Relaxed structures from a DFT study of the coincidence interface of RuAl(110) with O-terminated α-quartz SiO2(0001)

They can include metastable forms and reference structures, such as a clean host or a free molecule. Learned potentials proposed many of the starting structures, and made any amorphous part.

A periodic cell (Al66O72Ru66Si30), relaxed in r2SCAN with the first 38 atoms held:
234
Lattice="0 8.4365 0 -14.9137 0 0 -0.5264 -0.4591 24.5204" pbc="T T T"
Al -4.692 1.638 0.5
Al -13.916 1.72 0.518
Al -1.876 5.884 0.461
Ru -9.564 3.85 0.62
Ru -6.07 3.829 0.635
Al -10.772 6.128 0.749
Ru -9.005 8.009 0.678
Ru -3.213 8.039 0.73
Ru -12.377 8.077 0.703
Al -10.614 1.455 0.765
Al -7.826 2.021 0.837
Ru -0.322 3.855 0.832
Al -7.755 5.693 0.761
Al -13.649 5.822 0.802
Ru -6.359 8.149 0.794
Al -1.757 1.693 0.931
Ru -3.265 3.815 0.918
Al -4.858 6.112 0.882
Ru -0.344 7.952 0.923
Ru -12.244 3.704 1.006
Si -7.246 1.393 22.688
Si -12.287 1.455 22.725
Si -4.727 5.61 22.699
Si -9.779 5.691 22.702
Si -2.33 1.571 22.85
Si -14.668 5.873 22.79
O -5.984 1.941 23.538
O -10.988 1.74 23.645
O -3.397 5.967 23.554
O -13.387 0.721 23.678
O -10.83 4.912 23.682
O -13.365 6.014 23.723
O -8.578 6.117 23.714
O -8.152 0.617 23.829
O -5.794 5.016 23.773
O -1.05 1.633 23.856
O -3.49 1.175 23.961
O -0.811 5.394 23.983
Ru -6.25 1.725 2.727
Ru -12.247 1.814 2.681
Ru -3.247 5.918 2.729
Ru -9.265 1.734 2.805
Ru -0.247 1.71 2.814
Ru -3.339 1.767 2.803
Al -7.771 3.848 2.785
Ru -12.219 5.932 2.799
Ru -9.249 5.963 2.762
Ru -6.306 5.974 2.799
Ru -0.343 6.012 2.763
Al -10.742 8.056 2.783
Al -4.764 8.064 2.817
Al -1.745 3.829 2.914
Al -13.813 3.898 2.945
Al -10.64 3.878 2.939
Al -4.853 3.874 2.872
Al -13.652 8.068 2.881
Al -7.784 8.075 2.878
Al -1.863 8.109 2.892
Al -13.691 1.737 4.941
Al -10.761 1.75 4.933
Al -7.743 1.729 4.914
Al -1.79 1.741 4.91
Al -4.823 1.756 4.92
Ru -3.299 3.848 4.933
Ru -6.306 3.867 4.928
Al -13.73 5.964 4.927
Al -10.728 5.951 4.932
Al -7.791 5.981 4.925
Al -4.762 5.959 4.886
Al -1.803 5.966 4.92
Ru -12.207 8.062 4.931
Ru -9.269 8.08 4.937
Ru -6.267 8.066 4.935
Ru -3.307 8.08 4.924
Ru -0.296 8.071 4.919
Ru -9.221 3.839 4.981
Ru -0.303 3.847 4.995
Ru -12.23 3.85 4.97
Ru -0.294 1.749 7.047
Ru -3.297 1.758 7.001
Al -4.803 3.868 7.018
Al -1.832 3.862 7.041
Ru -6.267 5.98 7.023
Ru -3.287 5.979 7.014
Ru -0.315 5.963 7.039
Al -13.758 8.058 7.012
Al -7.791 8.083 7.042
Al -4.767 8.087 7.024
Al -1.784 8.084 6.993
Ru -12.241 1.705 7.089
Ru -9.252 1.766 7.087
Ru -6.273 1.753 7.056
Al -10.769 3.844 7.08
Al -13.675 3.85 7.09
Al -7.739 3.862 7.087
Ru -9.255 5.948 7.073
Ru -12.232 5.962 7.067
Al -10.698 8.069 7.051
Al -4.737 1.786 9.136
Al -1.826 1.782 9.083
Ru -3.347 3.9 9.121
Ru -0.328 3.867 9.105
Al -13.781 5.924 9.139
Al -10.743 5.943 9.135
Al -7.749 5.99 9.088
Al -4.757 6.005 9.084
Ru -12.266 8.009 9.136
Ru -6.267 8.113 9.116
Ru -3.227 8.105 9.09
Al -10.801 1.718 9.16
Al -7.752 1.744 9.155
Al -13.72 1.783 9.197
Ru -6.288 3.87 9.245
Al -1.805 5.997 9.175
Ru -0.281 8.085 9.181
Ru -9.235 3.85 9.289
Ru -12.151 3.827 9.355
Ru -9.261 8.085 9.351
Al -4.678 -0.201 11.037
Al -1.861 4.02 11.069
Ru -9.349 1.721 11.21
Al -13.965 3.873 11.168
Ru -6.262 6.029 11.192
Ru -9.229 6.079 11.183
Ru -13.614 8.202 11.246
Ru -6.215 1.827 11.324
Ru -0.431 1.783 11.273
Al -4.721 3.907 11.325
Ru -12.324 5.888 11.258
Ru -11.014 8.135 11.325
Al -1.793 8.058 11.276
Ru -3.175 1.834 11.385
Ru -7.805 3.94 11.375
Ru -0.306 6.019 11.413
Ru -3.405 6.072 11.381
Ru -7.444 8.135 11.504
Ru -10.406 3.926 11.587
Ru -12.346 1.929 11.725
Al -7.838 1.931 13.132
Al -12.333 3.924 13.143
Ru -9.266 8.017 13.053
Al -10.789 6.1 13.174
Al -4.871 6.761 13.221
Al -1.559 2.632 13.335
Al -13.638 6.796 13.342
Al -14.157 1.214 13.372
Al -4.626 1.616 13.353
Al -1.963 5.718 13.352
Al -7.669 6.006 13.407
Al -10.511 1.791 13.52
O -4.692 0.006 14.271
O -2.294 4.042 14.282
O -14.532 8.139 14.431
O -8.973 2.416 14.502
O -7.769 4.667 14.51
O -12.065 6.739 14.464
O -6.258 6.67 14.488
O -14.978 2.42 14.575
O -13.109 4.287 14.637
O -10.525 0.429 14.729
O -4.542 2.687 14.729
O -1.85 6.717 14.766
Si -3.481 3.661 15.396
Si -5.747 7.912 15.421
Si -8.483 3.646 15.468
Si -0.87 7.735 15.475
Si -14.049 3.39 15.56
Si -11.297 7.711 15.551
O -6.863 0.533 15.911
O -1.722 0.585 15.989
O -4.206 4.99 15.957
O -9.737 4.302 16.26
O -14.961 4.392 16.433
O -12.385 -0.037 16.517
O -13.098 2.473 16.495
O -10.262 6.865 16.469
O -2.716 2.943 16.63
O -7.468 3.005 16.564
O -5.008 7.339 16.733
O -15.074 7.053 16.757
Si -7.127 1.556 17.175
Si -2.134 1.565 17.215
Si -9.739 5.567 17.278
Si -4.529 5.884 17.266
Si -12.414 1.32 17.388
Si -14.696 5.644 17.428
O -10.91 1.701 17.844
O -8.24 5.823 17.837
O -13.146 5.699 17.861
O -5.775 1.672 18.039
O -0.795 1.899 18.048
O -8.359 1.03 18.085
O -3.167 6.076 18.1
O -3.235 0.921 18.209
O -5.688 5.241 18.199
O -10.687 5.206 18.532
O -13.304 1.053 18.702
O -0.675 5.418 18.745
Si -9.741 1.296 18.898
Si -7.12 5.424 18.947
Si -4.609 1.155 19.028
Si -12.17 5.436 19.118
Si -14.786 1.353 19.247
Si -2.192 5.532 19.258
O -5.027 -0.24 19.71
O -10.139 -0.071 19.679
O -7.513 4.057 19.723
O -2.658 4.069 19.731
O -0.501 -0.012 19.821
O -12.676 4.118 19.903
O -9.588 2.505 19.958
O -7.042 6.602 20.053
O -12.157 6.704 20.119
O -4.417 2.232 20.223
O -14.713 2.474 20.405
O -2.228 6.554 20.512
Si -8.606 3.488 20.789
Si -6.07 7.64 20.815
Si -11.14 7.764 20.808
Si -3.589 3.44 20.88
Si -13.69 3.558 21.028
Si -1.309 7.763 21.043
O -11.997 0.539 21.432
O -6.931 0.403 21.451
O -4.564 4.559 21.479
O -9.392 4.723 21.46
O -14.57 4.764 21.638
O -2.256 0.419 21.739
O -7.949 2.67 22.004
O -10.344 7.04 22.006
O -5.263 6.968 22.024
O -2.645 2.951 22.109
O -15.166 7.252 22.146
O -12.862 2.877 22.22

A periodic cell (Al66O72Ru66Si30), relaxed in r2SCAN with the first 38 atoms held:
234
Lattice="0 8.4365 0 -14.9137 0 0 -0.5264 -0.4591 24.5204" pbc="T T T"
Al -4.692 1.638 0.5
Al -13.916 1.72 0.518
Al -1.876 5.884 0.461
Ru -9.564 3.85 0.62
Ru -6.07 3.829 0.635
Al -10.772 6.128 0.749
Ru -9.005 8.009 0.678
Ru -3.213 8.039 0.73
Ru -12.377 8.077 0.703
Al -10.614 1.455 0.765
Al -7.826 2.021 0.837
Ru -0.322 3.855 0.832
Al -7.755 5.693 0.761
Al -13.649 5.822 0.802
Ru -6.359 8.149 0.794
Al -1.757 1.693 0.931
Ru -3.265 3.815 0.918
Al -4.858 6.112 0.882
Ru -0.344 7.952 0.923
Ru -12.244 3.704 1.006
Si -7.246 1.393 22.688
Si -12.287 1.455 22.725
Si -4.727 5.61 22.699
Si -9.779 5.691 22.702
Si -2.33 1.571 22.85
Si -14.668 5.873 22.79
O -5.984 1.941 23.538
O -10.988 1.74 23.645
O -3.397 5.967 23.554
O -13.387 0.721 23.678
O -10.83 4.912 23.682
O -13.365 6.014 23.723
O -8.578 6.117 23.714
O -8.152 0.617 23.829
O -5.794 5.016 23.773
O -1.05 1.633 23.856
O -3.49 1.175 23.961
O -0.811 5.394 23.983
Ru -6.248 1.724 2.727
Ru -12.249 1.814 2.677
Ru -3.247 5.919 2.733
Ru -9.263 1.734 2.802
Ru -0.25 1.712 2.817
Ru -3.338 1.765 2.805
Al -7.769 3.847 2.785
Ru -12.221 5.935 2.799
Ru -9.248 5.962 2.761
Ru -6.306 5.971 2.801
Ru -0.344 6.012 2.767
Al -10.741 8.056 2.779
Al -4.766 8.062 2.818
Al -1.75 3.829 2.917
Al -13.817 3.899 2.943
Al -10.641 3.879 2.934
Al -4.848 3.873 2.874
Al -13.656 8.07 2.882
Al -7.784 8.073 2.881
Al -1.858 8.11 2.898
Al -13.7 1.738 4.938
Al -10.761 1.748 4.92
Al -7.742 1.723 4.911
Al -1.791 1.737 4.918
Al -4.82 1.751 4.924
Ru -3.298 3.844 4.947
Ru -6.302 3.861 4.928
Al -10.726 5.949 4.928
Al -13.737 5.963 4.933
Al -7.792 5.976 4.929
Al -4.763 5.954 4.892
Al -1.801 5.965 4.931
Ru -12.208 8.062 4.934
Ru -9.276 8.074 4.938
Ru -6.266 8.06 4.939
Ru -3.312 8.075 4.923
Ru -0.29 8.07 4.932
Ru -9.221 3.834 4.969
Ru -0.308 3.849 4.996
Ru -12.235 3.851 4.958
Ru -3.298 1.76 7.014
Al -4.813 3.863 7.031
Ru -6.272 5.979 7.031
Ru -3.288 5.967 7.022
Al -13.729 8.064 7.04
Al -7.8 8.074 7.045
Al -4.762 8.079 7.032
Al -1.805 8.085 6.982
Ru -12.24 1.724 7.061
Ru -6.274 1.737 7.056
Ru -0.293 1.74 7.059
Ru -9.255 1.762 7.071
Al -10.772 3.845 7.053
Al -13.693 3.857 7.08
Al -7.729 3.854 7.074
Al -1.814 3.859 7.065
Ru -9.261 5.936 7.074
Ru -12.232 5.963 7.058
Ru -0.314 5.978 7.068
Al -10.711 8.068 7.069
Al -10.802 1.705 9.147
Al -4.747 1.771 9.145
Al -1.823 1.793 9.102
Ru -3.352 3.885 9.133
Ru -0.299 3.868 9.144
Al -10.771 5.972 9.148
Al -7.765 5.968 9.108
Al -4.761 5.993 9.091
Ru -6.277 8.098 9.131
Ru -3.22 8.093 9.103
Al -7.754 1.743 9.151
Al -13.704 1.774 9.195
Ru -9.241 3.836 9.227
Al -13.735 5.939 9.155
Al -1.814 5.966 9.189
Ru -12.282 8.061 9.167
Ru -0.323 8.09 9.17
Ru -12.152 3.837 9.271
Ru -6.303 3.862 9.26
Ru -9.211 8.069 9.306
Al -4.689 8.21 11.04
Al -1.863 3.962 11.076
Ru -9.351 1.659 11.22
Al -13.828 3.842 11.21
Ru -9.29 6.021 11.235
Ru -6.263 6.005 11.201
Ru -6.232 1.784 11.319
Ru -0.4 1.774 11.283
Al -4.74 3.876 11.332
Ru -12.299 5.913 11.3
Ru -13.822 8.038 11.277
Al -1.793 8.049 11.301
Al -10.99 8.055 11.264
Ru -3.184 1.805 11.398
Ru -7.896 3.916 11.361
Ru -0.315 5.947 11.436
Ru -3.402 6.047 11.392
Ru -12.317 1.719 11.488
Ru -10.469 3.842 11.48
Ru -7.473 8.093 11.534
Ru -9.288 7.91 13.05
Al -7.859 1.94 13.127
Ru -12.239 3.632 13.132
Al -4.883 6.74 13.229
Al -4.659 1.596 13.349
Al -1.534 2.578 13.345
Al -10.841 5.867 13.287
Al -14.08 1.103 13.393
Al -2.005 5.656 13.368
Al -7.641 5.952 13.414
Al -10.562 1.816 13.58
Al -13.597 6.295 13.552
O -4.702 -0.011 14.276
O -2.299 3.987 14.288
O -14.479 8.015 14.434
O -8.978 2.389 14.521
O -13.586 4.644 14.491
O -7.688 4.574 14.475
O -6.264 6.65 14.508
O -14.966 2.37 14.578
O -11.98 6.628 14.587
O -10.488 0.35 14.661
O -4.596 2.689 14.707
O -1.818 6.649 14.774
Si -3.506 3.619 15.388
Si -5.747 7.895 15.435
Si -14.118 3.48 15.489
Si -8.467 3.633 15.466
Si -0.827 7.672 15.47
Si -11.268 7.715 15.58
O -6.856 0.522 15.927
O -1.689 0.521 15.986
O -4.196 4.96 15.965
O -9.701 4.394 16.2
O -12.967 2.667 16.329
O -12.373 0.091 16.429
O -2.761 2.86 16.603
O -7.496 2.994 16.599
O -15.023 4.299 16.551
O -10.243 6.952 16.582
O -4.996 7.316 16.737
O -15.052 6.991 16.767
Si -7.124 1.544 17.19
Si -2.144 1.503 17.196
Si -12.38 1.471 17.27
Si -9.706 5.602 17.291
Si -4.504 5.865 17.271
Si -14.689 5.595 17.467
O -10.872 1.769 17.785
O -13.122 5.643 17.848
O -8.2 5.819 17.845
O -5.766 1.669 18.042
O -0.838 1.89 18.049
O -8.35 1.014 18.103
O -3.128 6.057 18.085
O -3.239 0.857 18.196
O -5.653 5.231 18.224
O -10.654 5.183 18.528
O -13.297 1.218 18.57
O -0.636 5.437 18.814
Si -9.746 1.321 18.876
Si -4.598 1.143 19.025
Si -7.091 5.415 18.962
Si -12.139 5.426 19.11
Si -14.762 1.394 19.209
Si -2.17 5.553 19.275
O -5.027 -0.241 19.721
O -10.163 -0.037 19.66
O -7.493 4.05 19.735
O -15.309 0.007 19.825
O -2.635 4.098 19.765
O -9.589 2.525 19.942
O -12.63 4.129 19.933
O -7.031 6.593 20.068
O -12.146 6.719 20.079
O -4.382 2.234 20.203
O -14.696 2.506 20.374
O -2.218 6.617 20.49
Si -8.603 3.489 20.788
Si -6.067 7.639 20.824
Si -11.142 7.773 20.794
Si -3.583 3.447 20.886
Si -13.675 3.57 21.028
Si -1.26 7.796 21.022
O -12.007 0.538 21.429
O -6.931 0.403 21.452
O -4.574 4.561 21.475
O -9.384 4.725 21.462
O -14.565 4.768 21.637
O -2.213 0.457 21.708
O -7.961 2.663 22.005
O -10.347 7.035 21.988
O -5.259 6.976 22.037
O -2.662 2.961 22.133
O -15.158 7.255 22.148
O -12.87 2.875 22.227

A periodic cell (Al66O72Ru66Si30), relaxed in r2SCAN with the first 38 atoms held:
234
Lattice="0 8.4365 -0.0012 -14.9137 0 -0.014 -0.5034 -0.4624 24.4981" pbc="T T T"
Al -4.691 1.638 0.5
Al -13.915 1.72 0.518
Al -1.875 5.884 0.461
Ru -9.563 3.849 0.619
Ru -6.069 3.829 0.635
Al -10.771 6.127 0.748
Ru -9.004 8.008 0.676
Ru -3.212 8.039 0.728
Ru -12.376 8.077 0.702
Al -10.612 1.455 0.764
Al -7.824 2.021 0.836
Ru -0.321 3.855 0.831
Al -7.754 5.693 0.76
Al -13.648 5.822 0.802
Ru -6.357 8.149 0.792
Al -1.755 1.693 0.93
Ru -3.263 3.815 0.917
Al -4.857 6.112 0.881
Ru -0.342 7.951 0.921
Ru -12.242 3.704 1.005
Si -12.244 1.449 22.705
Si -7.204 1.387 22.668
Si -4.684 5.604 22.679
Si -9.737 5.685 22.682
Si -2.287 1.564 22.829
Si -14.626 5.867 22.77
O -5.94 1.934 23.517
O -3.353 5.96 23.533
O -10.944 1.733 23.624
O -13.342 0.715 23.657
O -10.786 4.905 23.661
O -13.32 6.007 23.701
O -8.534 6.11 23.693
O -8.107 0.611 23.807
O -1.005 1.626 23.835
O -5.749 5.01 23.751
O -3.445 1.168 23.939
O -0.766 5.388 23.961
Ru -6.244 1.724 2.724
Ru -12.246 1.811 2.677
Ru -3.244 5.917 2.732
Ru -9.262 1.731 2.801
Ru -0.246 1.708 2.815
Ru -3.334 1.761 2.805
Al -7.769 3.845 2.783
Ru -12.217 5.931 2.8
Ru -9.246 5.96 2.76
Ru -6.302 5.969 2.8
Ru -0.34 6.01 2.766
Al -10.739 8.053 2.777
Al -4.761 8.06 2.818
Al -1.743 3.827 2.913
Al -13.813 3.896 2.943
Al -10.64 3.876 2.934
Al -4.842 3.87 2.868
Al -13.652 8.065 2.879
Al -7.779 8.072 2.876
Al -1.86 8.106 2.895
Al -13.69 1.733 4.935
Al -10.757 1.744 4.925
Al -7.734 1.722 4.904
Al -4.815 1.748 4.922
Al -1.789 1.732 4.914
Ru -3.289 3.84 4.936
Ru -6.293 3.861 4.914
Al -10.721 5.944 4.937
Al -4.752 5.95 4.887
Al -13.726 5.959 4.934
Al -7.79 5.97 4.926
Al -1.798 5.96 4.927
Ru -12.206 8.056 4.93
Ru -9.265 8.071 4.928
Ru -6.259 8.056 4.94
Ru -3.306 8.072 4.932
Ru -0.292 8.064 4.924
Ru -12.23 3.847 4.966
Ru -9.219 3.83 4.965
Ru -0.302 3.843 4.995
Ru -6.269 1.744 7.047
Ru -3.291 1.744 7.012
Ru -0.286 1.741 7.041
Al -4.789 3.856 7.01
Ru -6.259 5.966 7.015
Ru -3.28 5.967 7.023
Al -13.753 8.054 7.02
Al -10.7 8.064 7.037
Al -7.788 8.07 7.037
Al -4.767 8.076 7.047
Al -1.777 8.075 7.006
Ru -12.237 1.705 7.079
Ru -9.244 1.758 7.066
Al -10.769 3.841 7.052
Al -1.819 3.85 7.057
Al -13.676 3.85 7.085
Al -7.717 3.852 7.053
Ru -9.249 5.933 7.08
Ru -12.223 5.97 7.085
Ru -0.309 5.954 7.051
Al -10.773 1.727 9.144
Al -1.803 1.764 9.082
Ru -0.302 3.849 9.131
Ru -3.345 3.872 9.128
Al -13.759 5.92 9.142
Al -7.726 5.993 9.105
Al -4.758 5.991 9.089
Ru -6.274 8.092 9.125
Ru -3.21 8.081 9.112
Al -7.742 1.717 9.154
Al -13.725 1.766 9.184
Al -4.74 1.753 9.154
Ru -9.208 3.836 9.208
Ru -6.285 3.844 9.206
Al -10.736 5.939 9.174
Al -1.795 5.968 9.185
Ru -12.273 8.047 9.168
Ru -0.269 8.071 9.2
Ru -12.149 3.827 9.324
Ru -9.327 8.07 9.265
Al -4.702 8.204 11.046
Al -1.846 3.971 11.073
Ru -9.302 1.663 11.228
Al -13.927 3.829 11.244
Ru -9.164 6.034 11.23
Ru -6.215 5.962 11.216
Ru -0.386 1.722 11.29
Ru -6.215 1.795 11.334
Al -4.741 3.842 11.307
Ru -7.825 3.898 11.311
Ru -12.316 5.845 11.296
Ru -13.61 8.036 11.301
Al -1.786 8.013 11.296
Al -7.557 8.101 11.286
Ru -3.13 1.792 11.38
Ru -3.389 6.03 11.384
Ru -0.29 5.962 11.411
Ru -11.025 8.057 11.36
Ru -12.27 1.784 11.468
Ru -10.385 3.88 11.467
Al -7.805 1.878 13.137
Ru -12.21 3.594 13.091
Ru -9.286 7.895 13.085
Al -4.879 6.731 13.225
Al -4.658 1.575 13.329
Al -1.48 2.587 13.347
Al -10.811 5.931 13.25
Al -14.07 1.1 13.395
Al -1.959 5.665 13.362
Al -7.596 5.953 13.374
Al -13.605 6.27 13.55
Al -10.49 1.828 13.598
O -4.653 -0.029 14.271
O -2.258 3.988 14.274
O -7.626 4.571 14.431
O -14.472 8.017 14.404
O -8.914 2.398 14.518
O -13.531 4.625 14.474
O -6.289 6.701 14.501
O -14.923 2.37 14.584
O -11.976 6.645 14.557
O -10.451 0.385 14.696
O -4.537 2.667 14.686
O -1.805 6.647 14.767
Si -3.469 3.619 15.37
Si -8.404 3.652 15.443
Si -5.717 7.913 15.429
Si -14.069 3.478 15.488
Si -0.819 7.677 15.458
Si -11.253 7.72 15.561
O -6.805 0.56 15.919
O -4.179 4.959 15.933
O -1.676 0.532 15.964
O -9.648 4.41 16.164
O -12.93 2.671 16.341
O -12.363 0.087 16.415
O -14.981 4.314 16.529
O -2.725 2.879 16.599
O -7.441 3.027 16.593
O -10.235 6.949 16.564
O -15.039 7.003 16.742
O -4.974 7.313 16.726
Si -2.111 1.515 17.182
Si -7.08 1.575 17.184
Si -4.48 5.858 17.247
Si -12.348 1.461 17.266
Si -9.677 5.604 17.267
Si -14.661 5.608 17.451
O -10.837 1.754 17.772
O -13.094 5.666 17.832
O -8.178 5.834 17.833
O -5.725 1.688 18.043
O -0.793 1.885 18.024
O -8.308 1.033 18.087
O -3.103 6.042 18.061
O -3.201 0.866 18.185
O -5.63 5.222 18.198
O -10.628 5.166 18.496
O -13.258 1.206 18.57
O -0.608 5.436 18.796
Si -9.708 1.316 18.862
Si -7.064 5.412 18.94
Si -4.559 1.142 19.017
Si -12.107 5.42 19.087
Si -14.729 1.385 19.193
Si -2.143 5.545 19.253
O -10.119 -0.049 19.638
O -4.992 -0.248 19.697
O -7.47 4.042 19.704
O -2.601 4.086 19.743
O -15.283 -0.004 19.786
O -9.562 2.513 19.936
O -12.609 4.118 19.897
O -6.992 6.58 20.056
O -12.1 6.704 20.069
O -4.341 2.219 20.206
O -14.669 2.493 20.363
O -2.192 6.609 20.469
Si -8.567 3.48 20.768
Si -6.027 7.631 20.805
Si -11.097 7.764 20.776
Si -3.54 3.44 20.873
Si -13.641 3.559 21.005
Si -1.229 7.785 21
O -6.89 0.395 21.432
O -11.962 0.53 21.41
O -9.346 4.718 21.442
O -4.532 4.555 21.456
O -14.523 4.76 21.619
O -2.176 0.45 21.689
O -7.914 2.659 21.982
O -10.298 7.032 21.97
O -5.215 6.97 22.017
O -2.614 2.959 22.117
O -15.122 7.244 22.109
O -12.826 2.868 22.2

A periodic cell (Al66O72Ru66Si30), relaxed in r2SCAN with the first 38 atoms held:
234
Lattice="0 8.4365 0 -14.9137 0 0 -0.4803 -0.4658 24.4985" pbc="T T T"
Al -4.691 1.638 0.5
Al -13.915 1.72 0.518
Al -1.875 5.884 0.461
Ru -9.563 3.849 0.619
Ru -6.069 3.829 0.635
Al -10.771 6.127 0.748
Ru -9.004 8.008 0.678
Ru -3.212 8.039 0.729
Ru -12.376 8.077 0.703
Al -10.612 1.455 0.764
Al -7.824 2.021 0.836
Ru -0.321 3.855 0.831
Al -7.754 5.693 0.76
Al -13.648 5.822 0.802
Ru -6.357 8.149 0.793
Al -1.755 1.693 0.93
Ru -3.263 3.815 0.917
Al -4.857 6.112 0.881
Ru -0.342 7.951 0.922
Ru -12.242 3.704 1.005
Si -12.244 1.449 22.705
Si -7.204 1.387 22.668
Si -4.684 5.604 22.679
Si -9.737 5.685 22.682
Si -2.287 1.564 22.829
Si -14.626 5.867 22.77
O -5.94 1.934 23.517
O -3.353 5.96 23.533
O -10.944 1.733 23.624
O -13.342 0.715 23.657
O -10.786 4.905 23.661
O -13.32 6.007 23.701
O -8.534 6.11 23.693
O -8.107 0.611 23.807
O -1.005 1.626 23.835
O -5.749 5.01 23.751
O -3.445 1.168 23.939
O -0.766 5.388 23.961
Ru -6.245 1.723 2.724
Ru -12.246 1.811 2.677
Ru -3.245 5.917 2.732
Ru -9.263 1.731 2.801
Ru -0.247 1.708 2.815
Ru -3.335 1.761 2.805
Al -7.77 3.845 2.784
Ru -12.218 5.931 2.8
Ru -9.247 5.96 2.76
Ru -6.303 5.968 2.8
Ru -0.341 6.01 2.766
Al -10.74 8.053 2.779
Al -4.762 8.06 2.819
Al -1.744 3.826 2.913
Al -13.814 3.896 2.944
Al -10.641 3.876 2.934
Al -4.843 3.87 2.868
Al -13.653 8.065 2.881
Al -7.78 8.071 2.877
Al -1.861 8.106 2.897
Al -13.692 1.732 4.935
Al -10.759 1.744 4.925
Al -7.736 1.722 4.905
Al -4.817 1.748 4.922
Al -1.791 1.732 4.914
Ru -3.291 3.84 4.937
Ru -6.295 3.861 4.915
Al -10.723 5.944 4.937
Al -4.754 5.949 4.888
Al -13.728 5.958 4.935
Al -7.792 5.97 4.926
Al -1.8 5.96 4.927
Ru -12.207 8.055 4.931
Ru -9.267 8.07 4.929
Ru -6.261 8.056 4.942
Ru -3.308 8.071 4.934
Ru -0.294 8.063 4.926
Ru -12.232 3.847 4.966
Ru -9.221 3.83 4.965
Ru -0.304 3.843 4.996
Ru -6.272 1.743 7.047
Ru -3.294 1.743 7.013
Ru -0.289 1.741 7.041
Al -4.792 3.855 7.011
Ru -6.262 5.965 7.016
Ru -3.282 5.967 7.024
Al -13.756 8.054 7.021
Al -10.703 8.064 7.038
Al -7.791 8.07 7.038
Al -4.77 8.075 7.049
Al -1.78 8.074 7.008
Ru -12.24 1.704 7.08
Ru -9.247 1.757 7.067
Al -13.679 3.85 7.086
Al -10.772 3.84 7.053
Al -1.822 3.849 7.057
Al -7.72 3.852 7.054
Ru -9.252 5.932 7.081
Ru -12.226 5.97 7.086
Ru -0.312 5.953 7.052
Al -10.777 1.727 9.144
Al -1.806 1.763 9.082
Ru -0.305 3.849 9.132
Ru -3.349 3.871 9.129
Al -13.762 5.919 9.143
Al -7.73 5.992 9.106
Al -4.761 5.99 9.09
Ru -6.277 8.091 9.127
Ru -3.213 8.081 9.114
Al -7.746 1.716 9.155
Al -13.729 1.765 9.185
Al -4.743 1.752 9.155
Ru -9.211 3.835 9.209
Ru -6.288 3.843 9.207
Al -10.74 5.939 9.174
Al -1.799 5.967 9.185
Ru -12.276 8.047 9.17
Ru -0.273 8.071 9.202
Ru -12.152 3.827 9.324
Ru -9.331 8.069 9.267
Al -4.706 8.203 11.048
Al -1.85 3.971 11.074
Ru -9.306 1.662 11.229
Al -13.93 3.828 11.244
Ru -9.168 6.033 11.231
Ru -6.219 5.961 11.217
Ru -0.391 1.721 11.291
Ru -6.219 1.794 11.335
Al -4.745 3.841 11.308
Ru -7.829 3.897 11.312
Ru -12.32 5.844 11.296
Ru -13.614 8.035 11.303
Al -1.789 8.012 11.298
Al -7.561 8.1 11.288
Ru -3.133 1.791 11.38
Ru -3.393 6.029 11.385
Ru -0.293 5.961 11.411
Ru -11.03 8.055 11.363
Ru -12.273 1.783 11.467
Ru -10.389 3.878 11.468
Al -7.809 1.875 13.138
Ru -12.214 3.593 13.092
Ru -9.29 7.895 13.086
Al -4.883 6.729 13.228
Al -4.662 1.575 13.328
Al -1.48 2.588 13.349
Al -1.962 5.665 13.348
Al -10.815 5.929 13.251
Al -14.072 1.099 13.395
Al -7.6 5.954 13.375
Al -10.494 1.828 13.599
Al -13.608 6.271 13.551
O -4.656 -0.029 14.271
O -2.26 3.989 14.275
O -7.631 4.571 14.43
O -14.474 8.017 14.42
O -8.918 2.397 14.519
O -13.535 4.625 14.475
O -6.293 6.701 14.503
O -14.926 2.369 14.585
O -11.979 6.644 14.558
O -10.455 0.385 14.697
O -4.539 2.667 14.686
O -1.808 6.648 14.767
Si -3.471 3.619 15.37
Si -8.407 3.651 15.443
Si -5.72 7.913 15.43
Si -14.071 3.478 15.489
Si -0.821 7.677 15.459
Si -11.256 7.719 15.562
O -6.807 0.56 15.92
O -4.181 4.959 15.934
O -1.677 0.532 15.966
O -9.65 4.408 16.166
O -12.932 2.67 16.34
O -12.365 0.086 16.418
O -14.983 4.312 16.532
O -2.727 2.878 16.599
O -7.442 3.028 16.592
O -10.236 6.948 16.564
O -4.976 7.313 16.727
O -15.04 7.001 16.756
Si -2.114 1.515 17.183
Si -7.082 1.576 17.185
Si -4.482 5.858 17.248
Si -12.351 1.461 17.267
Si -9.679 5.604 17.268
Si -14.662 5.608 17.452
O -10.84 1.755 17.774
O -13.095 5.666 17.833
O -8.18 5.834 17.834
O -5.729 1.689 18.046
O -0.798 1.887 18.027
O -8.312 1.034 18.086
O -3.104 6.042 18.062
O -3.206 0.864 18.184
O -5.631 5.222 18.199
O -10.63 5.166 18.498
O -13.263 1.206 18.57
O -0.609 5.436 18.797
Si -9.711 1.315 18.862
Si -7.066 5.411 18.941
Si -4.562 1.142 19.017
Si -12.109 5.42 19.088
Si -14.732 1.384 19.194
Si -2.145 5.544 19.254
O -10.121 -0.051 19.637
O -4.995 -0.25 19.696
O -7.472 4.041 19.703
O -2.603 4.085 19.742
O -15.286 -0.005 19.8
O -9.564 2.511 19.938
O -12.612 4.116 19.896
O -6.993 6.578 20.057
O -12.102 6.701 20.072
O -4.342 2.217 20.208
O -14.67 2.491 20.366
O -2.194 6.608 20.47
Si -8.569 3.479 20.769
Si -6.028 7.63 20.805
Si -11.098 7.763 20.776
Si -3.541 3.439 20.873
Si -13.642 3.558 21.006
Si -1.23 7.784 21.001
O -6.891 0.395 21.432
O -11.962 0.53 21.41
O -9.347 4.718 21.442
O -4.532 4.555 21.456
O -14.523 4.76 21.619
O -2.177 0.449 21.689
O -7.913 2.659 21.983
O -10.298 7.032 21.971
O -5.215 6.97 22.017
O -2.614 2.959 22.116
O -15.122 7.244 22.123
O -12.825 2.868 22.2
